Relaxed structures: P-6m2 InSe(0001) on P21/m Zn3Mo2O9(001)

4 cells of InSe(0001) on 1 of Zn3Mo2O9(001), with [10-10] along [010]; the film is strained by +1.7% and −4.1% in the plane and +0.9% along its normal. The learned potential PET-MAD placed the film on the substrate, for up to three pairs of terminations. DFT then relaxed up to 6 Å on each side of the interface, with the rest of the substrate held and the rest of the film rigid, and the same atoms of each slab alone.

The strained slab of P-6m2 InSe(0001) alone (32 In and 32 Se atoms), relaxed in r2SCAN+rVV10:
64
Lattice="7.0909 0 0 0 7.7214 0 0 0 44.8" pbc="T T F"
Se 1.812 1.402 6.931
Se 5.359 3.333 6.931
Se 1.813 5.264 6.932
Se 5.359 7.194 6.931
In 4.127 1.403 8.227
In 0.582 3.334 8.226
In 4.127 5.263 8.226
In 0.582 7.194 8.226
In 4.116 1.405 11.018
In 0.57 3.336 11.018
In 4.115 5.266 11.017
In 0.57 7.196 11.018
Se 1.803 1.406 12.307
Se 5.348 3.337 12.307
Se 1.803 5.267 12.307
Se 5.348 7.197 12.307
Se 4.147 1.404 15.457
Se 0.601 3.334 15.457
Se 4.147 5.264 15.457
Se 0.601 7.195 15.457
In 6.464 1.403 16.748
In 2.918 3.334 16.748
In 6.464 5.264 16.748
In 2.918 7.194 16.748
In 6.464 1.404 19.534
In 2.918 3.334 19.534
In 6.464 5.264 19.534
In 2.918 7.195 19.534
Se 4.146 1.405 20.829
Se 0.601 3.335 20.829
Se 4.146 5.265 20.829
Se 0.601 7.196 20.829
Se 1.807 1.407 23.977
Se 5.352 3.337 23.977
Se 1.807 5.268 23.977
Se 5.352 7.198 23.977
In 4.121 1.407 25.267
In 0.576 3.337 25.267
In 4.121 5.267 25.267
In 0.576 7.198 25.267
In 4.118 1.405 28.052
In 0.572 3.336 28.052
In 4.118 5.266 28.052
In 0.572 7.197 28.052
Se 1.803 1.406 29.346
Se 5.348 3.337 29.346
Se 1.803 5.267 29.346
Se 5.348 7.197 29.346
Se 4.147 1.404 32.496
Se 0.601 3.334 32.496
Se 4.147 5.264 32.496
Se 0.601 7.195 32.496
In 6.464 1.403 33.786
In 2.918 3.334 33.786
In 6.464 5.264 33.786
In 2.918 7.194 33.786
In 6.472 1.4 36.577
In 2.927 3.33 36.577
In 6.472 5.26 36.577
In 2.927 7.191 36.577
Se 4.159 1.398 37.869
Se 0.614 3.329 37.869
Se 4.159 5.259 37.869
Se 0.614 7.189 37.869

The interface (32 In, 12 Mo, 54 O, 32 Se and 18 Zn atoms), relaxed in r2SCAN+rVV10:
148
Lattice="7.0909 0 0 0 7.7214 0 0 0 69.12" pbc="T T F"
O 5.319 0.203 7.412
O 0.253 2.396 7.765
O 3.292 2.394 7.758
O 3.792 5.528 7.763
O 6.844 5.529 7.766
Zn 5.316 2.044 7.944
O 1.771 7.71 7.992
Zn 1.771 5.798 8.105
Mo 5.317 6.35 8.207
Mo 1.773 1.704 8.399
O 5.31 2.271 9.835
O 1.778 5.024 9.863
O 5.315 6.626 9.947
O 1.776 1.819 10.159
Mo 5.319 2.496 11.565
Mo 1.774 5.426 11.574
Zn 5.318 6.159 11.843
O 5.325 4.222 11.863
O 0.344 6.393 11.988
O 3.205 6.393 11.989
Zn 1.773 1.985 12.107
O 3.878 1.727 12.26
O 6.761 1.722 12.252
O 1.773 3.917 12.475
O 5.318 7.024 13.607
Zn 0 0.067 13.653
Zn 3.545 0.067 13.653
O 1.773 0.83 13.699
O 5.318 3.938 14.831
O 0.341 6.18 15.134
O 3.205 6.18 15.134
Zn 5.318 5.861 15.174
O 3.886 1.468 15.299
O 6.751 1.468 15.299
Zn 1.773 1.767 15.409
O 1.773 3.695 15.583
Mo 5.318 2.427 15.74
Mo 1.773 5.428 15.876
O 5.318 5.999 17.11
O 1.773 1.165 17.267
O 5.318 2.796 17.458
O 1.773 5.683 17.614
Mo 5.318 6.253 18.848
Mo 1.773 1.534 18.985
O 5.318 0.266 19.142
Zn 5.318 2.194 19.315
O 0.34 2.492 19.425
O 3.205 2.492 19.425
O 3.886 5.502 19.59
O 6.75 5.502 19.59
Zn 1.773 5.821 19.55
O 1.773 0.023 19.893
O 5.318 3.13 21.025
Zn 0 3.894 21.071
Zn 3.545 3.894 21.071
O 1.773 4.658 21.118
O 5.318 0.044 22.25
Zn 5.318 1.967 22.593
O 0.341 2.286 22.553
O 3.205 2.286 22.553
O 3.886 5.296 22.718
O 6.751 5.296 22.718
Zn 1.773 5.594 22.828
O 1.773 7.522 23.001
Mo 5.318 6.254 23.158
Mo 1.773 1.534 23.295
O 5.312 2.163 24.517
O 1.764 4.888 24.66
O 5.321 6.633 24.869
O 1.775 1.792 25.028
Mo 5.314 2.4 26.251
Mo 1.768 5.284 26.37
O 5.311 4.115 26.604
Zn 5.323 6.038 26.742
O 0.342 6.249 26.798
O 3.203 6.243 26.783
O 3.886 1.65 26.991
O 6.754 1.662 26.98
Zn 1.779 1.903 26.988
O 1.769 3.816 27.336
Zn 7.075 0.035 28.278
Zn 3.536 7.704 28.275
O 1.771 0.624 28.426
O 5.316 7.084 28.353
Se 3.163 2.864 30.721
Se 6.706 4.801 30.718
Se 6.691 0.982 30.881
Se 3.154 6.678 30.867
In 1.961 0.959 32.062
In 5.423 2.946 32.085
In 1.879 4.721 32.078
In 5.502 6.697 32.072
In 1.929 0.942 34.849
In 5.468 2.875 34.865
In 1.922 4.792 34.861
In 5.473 6.724 34.855
Se 6.701 0.938 36.147
Se 3.155 2.868 36.147
Se 6.701 4.798 36.147
Se 3.155 6.729 36.147
Se 1.954 0.935 39.297
Se 5.499 2.865 39.297
Se 1.954 4.796 39.297
Se 5.499 6.726 39.297
In 4.271 0.935 40.588
In 0.726 2.865 40.588
In 4.271 4.796 40.588
In 0.726 6.726 40.588
In 4.271 0.935 43.374
In 0.725 2.866 43.374
In 4.271 4.796 43.374
In 0.725 6.726 43.374
Se 1.954 0.936 44.669
Se 5.499 2.866 44.669
Se 1.954 4.797 44.669
Se 5.499 6.727 44.669
Se 6.705 0.938 47.817
Se 3.159 2.869 47.817
Se 6.705 4.799 47.817
Se 3.159 6.729 47.817
In 1.928 0.938 49.107
In 5.474 2.868 49.107
In 1.928 4.799 49.107
In 5.474 6.729 49.107
In 1.925 0.937 51.892
In 5.47 2.867 51.892
In 1.925 4.798 51.892
In 5.47 6.728 51.892
Se 6.701 0.938 53.186
Se 3.155 2.868 53.186
Se 6.701 4.798 53.186
Se 3.155 6.729 53.186
Se 1.954 0.935 56.336
Se 5.499 2.865 56.336
Se 1.954 4.796 56.336
Se 5.499 6.726 56.336
In 4.271 0.935 57.627
In 0.726 2.865 57.627
In 4.271 4.796 57.627
In 0.726 6.726 57.627
In 4.279 0.931 60.417
In 0.734 2.861 60.417
In 4.279 4.792 60.417
In 0.734 6.722 60.417
Se 1.966 0.93 61.709
Se 5.512 2.86 61.709
Se 1.966 4.791 61.709
Se 5.512 6.721 61.709

The interface (32 In, 12 Mo, 54 O, 32 Se and 18 Zn atoms), relaxed in r2SCAN+rVV10:
148
Lattice="7.0909 0 0 0 7.7214 0 0 0 69.12" pbc="T T F"
O 5.31 1.805 6.725
O 1.774 5.267 6.663
O 5.32 4.227 8.167
Mo 5.317 2.444 8.282
Mo 1.773 5.644 8.301
O 0.24 6.542 8.707
O 3.308 6.542 8.708
Zn 5.317 5.953 8.877
O 3.802 1.856 9.105
O 6.835 1.854 9.099
O 1.773 4.128 9.239
Zn 1.772 2.271 9.343
Zn 3.556 0.105 10.409
Zn 7.076 0.112 10.408
O 5.318 7.033 10.473
O 1.774 0.823 10.602
O 5.316 3.938 11.67
Zn 5.317 5.869 12.037
O 0.345 6.164 11.978
O 3.201 6.163 11.976
O 3.889 1.473 12.163
O 6.748 1.477 12.158
Zn 1.773 1.754 12.303
O 1.773 3.695 12.436
Mo 5.318 2.427 12.593
Mo 1.773 5.428 12.729
O 5.318 5.999 13.963
O 1.773 1.165 14.119
O 5.318 2.796 14.311
O 1.773 5.683 14.467
Mo 5.318 6.253 15.701
Mo 1.773 1.534 15.837
O 5.318 0.266 15.994
Zn 5.318 2.194 16.168
O 0.34 2.492 16.278
O 3.205 2.492 16.278
O 3.886 5.502 16.443
O 6.75 5.502 16.443
Zn 1.773 5.821 16.403
O 1.773 0.023 16.746
O 5.318 3.13 17.878
Zn 0 3.894 17.924
Zn 3.545 3.894 17.924
O 1.773 4.658 17.97
O 5.318 0.044 19.102
Zn 5.318 1.967 19.445
O 0.341 2.286 19.406
O 3.205 2.286 19.406
O 3.886 5.296 19.571
O 6.751 5.296 19.571
Zn 1.773 5.594 19.68
O 1.773 7.522 19.854
Mo 5.318 6.254 20.011
Mo 1.773 1.534 20.148
O 5.318 2.105 21.381
O 1.773 4.992 21.538
O 5.318 6.623 21.729
O 1.773 1.789 21.885
Mo 5.318 2.359 23.119
Mo 1.773 5.361 23.256
O 5.318 4.1 23.4
Zn 5.318 6.038 23.538
O 0.348 6.323 23.689
O 3.197 6.324 23.688
Zn 1.773 1.922 23.814
O 3.889 1.619 23.872
O 6.747 1.62 23.872
O 1.773 3.856 24.189
O 5.318 6.97 25.241
O 1.771 0.747 25.384
Zn 0.012 7.675 25.427
Zn 3.531 7.674 25.424
O 5.318 3.616 26.397
Zn 5.319 5.489 26.462
O 0.26 5.909 26.73
O 3.286 5.905 26.725
Zn 1.768 1.786 27.007
O 3.791 1.246 27.149
O 6.838 1.249 27.158
Mo 5.313 2.194 27.473
Mo 1.774 5.31 27.544
O 1.772 3.533 27.666
O 5.305 2.771 29.057
O 1.78 5.939 29.109
Se 6.837 1.522 31.524
Se 3.243 3.485 31.489
Se 6.782 5.4 31.495
Se 3.289 7.369 31.515
In 2.049 1.561 32.817
In 5.566 3.461 32.771
In 2.024 5.426 32.763
In 5.587 7.328 32.817
In 2.033 1.55 35.588
In 5.575 3.477 35.565
In 2.03 5.41 35.561
In 5.577 7.338 35.587
Se 6.807 1.548 36.866
Se 3.262 3.478 36.866
Se 6.807 5.409 36.866
Se 3.262 7.339 36.866
Se 2.06 1.546 40.016
Se 5.606 3.476 40.016
Se 2.06 5.406 40.016
Se 5.606 7.337 40.016
In 4.377 1.545 41.306
In 0.832 3.476 41.306
In 4.377 5.406 41.306
In 0.832 7.337 41.306
In 4.377 1.546 44.093
In 0.832 3.476 44.093
In 4.377 5.407 44.093
In 0.832 7.337 44.093
Se 2.06 1.547 45.387
Se 5.605 3.477 45.387
Se 2.06 5.407 45.387
Se 5.605 7.338 45.387
Se 6.811 1.549 48.535
Se 3.266 3.479 48.535
Se 6.811 5.41 48.535
Se 3.266 7.34 48.535
In 2.035 1.548 49.825
In 5.58 3.479 49.825
In 2.035 5.409 49.825
In 5.58 7.34 49.825
In 2.031 1.548 52.611
In 5.577 3.478 52.611
In 2.031 5.408 52.611
In 5.577 7.339 52.611
Se 6.807 1.548 53.904
Se 3.262 3.478 53.904
Se 6.807 5.409 53.904
Se 3.262 7.339 53.904
Se 2.06 1.546 57.054
Se 5.606 3.476 57.054
Se 2.06 5.406 57.054
Se 5.606 7.337 57.054
In 4.377 1.545 58.345
In 0.832 3.476 58.345
In 4.377 5.406 58.345
In 0.832 7.337 58.345
In 4.386 1.542 61.135
In 0.84 3.472 61.135
In 4.386 5.402 61.135
In 0.84 7.333 61.135
Se 2.073 1.54 62.427
Se 5.618 3.471 62.427
Se 2.073 5.401 62.427
Se 5.618 7.332 62.427
